Relaxed structures: P-3m1 MgI2(01-11) on I4/mmm Tb2O2Te(101)

5 cells of MgI2(01-11) on 6 of Tb2O2Te(101), with [11-2-3] along [010]; the film is strained by −0.9% and −4.0% in the plane and +1.7% along its normal. The learned potential PET-MAD placed the film on the substrate, for up to three pairs of terminations. DFT then relaxed up to 6 Å on each side of the interface, with the rest of the substrate held and the rest of the film rigid, and the same atoms of each slab alone.

The interface (60 I, 30 Mg, 72 O, 72 Tb and 36 Te atoms), relaxed in r2SCAN+rVV10:
270
Lattice="-7.8342 0 0 1.9586 -19.5575 0 0 0 53.76" pbc="T T F"
Tb -5.875 -17.984 6.632
Tb -1.957 -17.984 6.632
O -3.917 -17.032 6.636
O 0 -17.032 6.636
Tb -3.916 -11.465 6.632
Tb 0.001 -11.465 6.632
O -5.875 -10.513 6.636
O -1.958 -10.513 6.636
Tb -5.875 -4.946 6.632
Tb -1.958 -4.946 6.632
O -3.917 -3.994 6.636
O 0 -3.994 6.636
Te -5.879 -13.8 7.602
Te -1.962 -13.8 7.602
Te -3.92 -7.28 7.602
Te -0.003 -7.28 7.602
Te -5.879 -0.761 7.602
Te -1.962 -0.761 7.602
O -5.875 -17.274 8.602
O -1.958 -17.274 8.602
O -3.917 -10.755 8.602
O 0 -10.755 8.602
O -5.875 -4.236 8.602
O -1.958 -4.236 8.602
Tb -3.917 -16.232 8.792
Tb 0 -16.232 8.792
Tb -5.876 -9.713 8.792
Tb -1.959 -9.713 8.792
Tb -3.917 -3.194 8.792
Tb 0 -3.194 8.792
Tb -5.875 -18.906 10.138
Tb -1.958 -18.906 10.138
Tb -3.917 -12.387 10.138
Tb 0 -12.387 10.138
Tb -5.875 -5.868 10.138
Tb -1.958 -5.868 10.138
O -3.917 -17.819 10.41
O 0.001 -17.819 10.41
O -5.875 -11.299 10.41
O -1.958 -11.299 10.41
O -3.917 -4.78 10.41
O 0 -4.78 10.41
Te -5.876 -14.85 11.334
Te -1.958 -14.85 11.334
Te -3.917 -8.331 11.334
Te 0 -8.331 11.334
Te -5.876 -1.812 11.334
Te -1.958 -1.812 11.334
O -5.876 -18.404 12.268
O -1.958 -18.404 12.268
O -3.917 -11.885 12.268
O 0 -11.885 12.268
O -5.876 -5.366 12.268
O -1.958 -5.366 12.268
Tb -3.917 -17.358 12.598
Tb 0 -17.358 12.598
Tb -5.876 -10.839 12.598
Tb -1.958 -10.839 12.598
Tb -3.917 -4.32 12.598
Tb 0 -4.32 12.598
Tb -3.917 -13.519 13.807
Tb 0 -13.519 13.807
Tb -5.876 -7 13.807
Tb -1.958 -7 13.807
Tb -3.917 -0.481 13.807
Tb 0 -0.481 13.807
O -3.917 -18.992 14.136
O 0 -18.992 14.136
O -5.876 -12.473 14.136
O -1.958 -12.473 14.136
O -3.917 -5.954 14.136
O 0 -5.954 14.136
Te -5.876 -16.027 15.07
Te -1.958 -16.027 15.07
Te -3.917 -9.508 15.07
Te 0 -9.508 15.07
Te -5.876 -2.989 15.07
Te -1.958 -2.989 15.07
O -3.917 -13.062 16.004
O 0 -13.062 16.004
O -5.876 -6.542 16.004
O -1.958 -6.542 16.004
O -3.917 -0.023 16.004
O 0 -0.023 16.004
Tb -3.917 -18.535 16.334
Tb 0 -18.535 16.334
Tb -5.876 -12.016 16.334
Tb -1.958 -12.016 16.334
Tb -3.917 -5.497 16.334
Tb 0 -5.497 16.334
Tb -3.917 -14.696 17.543
Tb 0 -14.696 17.543
Tb -5.876 -8.177 17.543
Tb -1.958 -8.177 17.543
Tb -3.917 -1.657 17.543
Tb 0 -1.657 17.543
O -5.876 -13.65 17.872
O -1.958 -13.65 17.872
O -3.917 -7.131 17.872
O 0 -7.131 17.872
O -5.876 -0.612 17.872
O -1.958 -0.612 17.872
Te -5.876 -17.204 18.806
Te -1.959 -17.204 18.806
Te -3.917 -10.685 18.806
Te 0 -10.685 18.806
Te -5.876 -4.166 18.806
Te -1.958 -4.166 18.806
O -3.917 -14.238 19.741
O 0 -14.238 19.741
O -5.876 -7.719 19.741
O -1.958 -7.719 19.741
O -3.917 -1.2 19.741
O 0 -1.2 19.741
Tb -5.876 -13.193 20.07
Tb -1.958 -13.193 20.07
Tb -3.917 -6.674 20.07
Tb 0 -6.674 20.07
Tb -5.876 -0.154 20.07
Tb -1.958 -0.154 20.07
Tb -3.917 -15.873 21.279
Tb 0 -15.873 21.279
Tb -5.876 -9.354 21.279
Tb -1.958 -9.354 21.279
Tb -3.917 -2.834 21.279
Tb 0 -2.834 21.279
O -5.876 -14.827 21.609
O -1.958 -14.827 21.609
O -3.917 -8.308 21.609
O 0 -8.308 21.609
O -5.876 -1.789 21.609
O -1.958 -1.789 21.609
Te -1.968 -18.359 22.457
Te -0.021 -11.853 22.539
Te -5.915 -5.304 22.478
Te -3.941 -11.859 22.56
Te -1.972 -5.317 22.583
Te -5.883 -18.413 22.764
O -3.935 -15.396 23.496
O -0.003 -15.394 23.488
O -5.864 -8.889 23.468
O -1.943 -8.864 23.455
O -3.916 -2.405 23.487
O -0.001 -2.37 23.498
Tb -5.887 -14.315 23.771
Tb -1.97 -14.329 23.794
Tb -3.912 -7.783 23.765
Tb 0.023 -7.792 23.774
Tb -5.858 -1.314 23.766
Tb -1.978 -1.307 23.756
Tb -1.931 -10.473 25.003
Tb -0.004 -16.969 25.142
Tb -5.844 -10.462 25.103
Tb -3.894 -3.984 25.14
Tb -0.012 -4.013 25.091
Tb -3.96 -16.952 25.179
O -1.977 -15.949 25.331
O -3.865 -9.427 25.284
O 0.007 -9.428 25.311
O -5.923 -2.953 25.32
O -1.897 -2.897 25.344
O -5.896 -15.864 25.374
Te -1.928 -19.467 26.13
Te -5.798 -6.421 26.122
Te 0.045 -12.903 26.316
Te -1.897 -6.446 26.334
Te -3.803 -12.886 26.384
Te -5.765 -19.352 26.835
O -0.003 -16.289 27.238
O -5.821 -9.676 27.179
O -3.891 -3.182 27.204
O -3.987 -16.206 27.293
O -1.944 -9.899 27.277
Tb -3.899 -8.722 27.32
Tb -5.824 -2.226 27.332
Tb -1.968 -15.407 27.447
Tb 0.089 -8.733 27.363
Tb -2.019 -2.135 27.357
Tb -5.942 -15.265 27.475
O -0.054 -3.293 27.555
Mg -1.799 -11.64 28.183
Mg -0.149 -4.048 29.364
Mg -5.166 -19.297 29.754
I -2.604 -17.889 29.925
I -6.891 -6.534 29.9
I -1.513 -13.917 30.121
I -0.113 -10.231 30.129
I -5.353 -13.219 30.316
I -2.743 -5.194 30.389
I -5.772 -2.354 30.35
I -1.739 -1.319 30.406
I 1.355 -16.903 30.456
I -3.936 -9.157 30.46
Mg -3.852 -15.534 30.715
Mg -1.486 -7.756 30.729
I -4.843 -19.473 33.143
I -2.496 -11.714 33.267
I -0.083 -3.904 33.265
I -3.601 -15.628 33.442
Mg -4.936 -13.064 33.517
I -1.218 -7.803 33.451
Mg -2.544 -5.219 33.537
Mg 1.669 -17.051 33.62
Mg -3.765 -9.276 33.624
Mg -1.35 -1.426 33.602
I -0.826 -18.459 33.824
I 0.38 -14.514 33.827
I -6.329 -10.598 33.836
I -5.048 -6.703 33.78
I -3.938 -2.753 33.856
I -5.767 -17.128 36.495
I -4.592 -13.216 36.495
I -3.417 -9.305 36.495
I -2.242 -5.393 36.495
I -1.066 -1.482 36.495
Mg -0.449 -18.532 36.807
Mg 0.726 -14.62 36.807
Mg -5.933 -10.709 36.807
Mg -4.758 -6.797 36.807
Mg -3.582 -2.886 36.807
I -1.792 -16.024 37.118
I -0.617 -12.112 37.118
I 0.558 -8.201 37.118
I -6.101 -4.289 37.118
I -4.926 -0.378 37.118
I -0.081 -18.662 39.737
I 1.094 -14.751 39.737
I -5.565 -10.839 39.737
I -4.39 -6.928 39.737
I -3.215 -3.016 39.737
Mg -1.422 -16.155 40.048
Mg -0.247 -12.243 40.048
Mg -6.906 -8.332 40.048
Mg -5.731 -4.42 40.048
Mg -4.555 -0.509 40.048
I -3.94 -17.558 40.36
I -2.765 -13.647 40.36
I -1.59 -9.735 40.36
I -0.415 -5.824 40.36
I -7.074 -1.912 40.36
I -1.044 -16.265 42.961
I 0.131 -12.354 42.961
I -6.528 -8.442 42.961
I -5.353 -4.53 42.961
I -4.177 -0.619 42.961
Mg -3.545 -17.665 43.287
Mg -2.37 -13.754 43.287
Mg -1.195 -9.842 43.287
Mg -0.02 -5.931 43.287
Mg -6.679 -2.019 43.287
I 1.727 -19.055 43.494
I -4.932 -15.143 43.494
I -3.757 -11.232 43.494
I -2.582 -7.32 43.494
I -1.407 -3.409 43.494
I -3.191 -17.777 46.19
I -2.016 -13.866 46.19
I -0.841 -9.954 46.19
I 0.334 -6.043 46.19
I -6.325 -2.131 46.19
Mg -5.825 -19.147 46.319
Mg -4.65 -15.236 46.319
Mg -3.475 -11.324 46.319
Mg -2.299 -7.413 46.319
Mg -1.124 -3.501 46.319
I 0.976 -16.715 47.181
I -5.684 -12.803 47.181
I -4.508 -8.892 47.181
I -3.333 -4.98 47.181
I -2.158 -1.069 47.181

The strained slab of P-3m1 MgI2(01-11) alone (60 I and 30 Mg atoms), relaxed in r2SCAN+rVV10:
90
Lattice="-7.8342 0 0 1.9586 -19.5575 0 0 0 30.72" pbc="T T F"
I -2.851 -17.963 6.602
I -1.681 -14.049 6.606
I -0.513 -10.133 6.592
I -7.162 -6.227 6.609
I -5.992 -2.316 6.603
Mg -5.059 -19.439 7.473
Mg -3.886 -15.533 7.474
Mg -2.712 -11.616 7.474
Mg -1.532 -7.704 7.474
Mg -0.36 -3.795 7.473
I 1.313 -16.907 7.609
I -5.343 -12.996 7.607
I -4.171 -9.08 7.611
I -2.993 -5.173 7.606
I -1.816 -1.259 7.606
I -4.781 -19.537 10.297
I -3.601 -15.631 10.298
I -2.43 -11.717 10.3
I -1.252 -7.806 10.3
I -0.082 -3.891 10.298
Mg 1.668 -17.014 10.508
Mg -4.989 -13.107 10.507
Mg -3.815 -9.193 10.508
Mg -2.64 -5.282 10.507
Mg -1.466 -1.367 10.506
I -0.834 -18.416 10.841
I 0.34 -14.505 10.842
I -6.316 -10.597 10.841
I -5.141 -6.683 10.84
I -3.967 -2.772 10.841
I -5.772 -17.129 13.441
I -4.597 -13.217 13.441
I -3.422 -9.306 13.441
I -2.246 -5.394 13.441
I -1.071 -1.483 13.441
Mg -0.454 -18.533 13.753
Mg 0.722 -14.621 13.753
Mg -5.938 -10.71 13.753
Mg -4.762 -6.798 13.753
Mg -3.587 -2.887 13.753
I -1.797 -16.025 14.064
I -0.622 -12.113 14.064
I 0.553 -8.202 14.064
I -6.106 -4.29 14.064
I -4.931 -0.379 14.064
I -0.086 -18.663 16.683
I 1.089 -14.752 16.683
I -5.57 -10.841 16.683
I -4.394 -6.929 16.683
I -3.219 -3.018 16.683
Mg -1.427 -16.156 16.994
Mg -0.251 -12.245 16.994
Mg -6.91 -8.333 16.994
Mg -5.735 -4.422 16.994
Mg -4.56 -0.51 16.994
I -3.945 -17.56 17.306
I -2.77 -13.648 17.306
I -1.595 -9.736 17.306
I -0.42 -5.825 17.306
I -7.078 -1.913 17.306
I -1.049 -16.266 19.907
I 0.127 -12.355 19.907
I -6.532 -8.443 19.907
I -5.357 -4.532 19.907
I -4.182 -0.62 19.907
Mg -3.55 -17.666 20.233
Mg -2.375 -13.755 20.233
Mg -1.2 -9.843 20.233
Mg -0.025 -5.932 20.233
Mg -6.684 -2.02 20.233
I 1.722 -19.056 20.44
I -4.937 -15.144 20.44
I -3.762 -11.233 20.44
I -2.587 -7.321 20.44
I -1.412 -3.41 20.44
I -3.196 -17.779 23.136
I -2.021 -13.867 23.136
I -0.846 -9.956 23.136
I 0.329 -6.044 23.136
I -6.33 -2.132 23.136
Mg -5.83 -19.148 23.265
Mg -4.654 -15.237 23.265
Mg -3.479 -11.325 23.265
Mg -2.304 -7.414 23.265
Mg -1.129 -3.502 23.265
I 0.971 -16.716 24.128
I -5.688 -12.804 24.128
I -4.513 -8.893 24.128
I -3.338 -4.981 24.128
I -2.163 -1.07 24.128
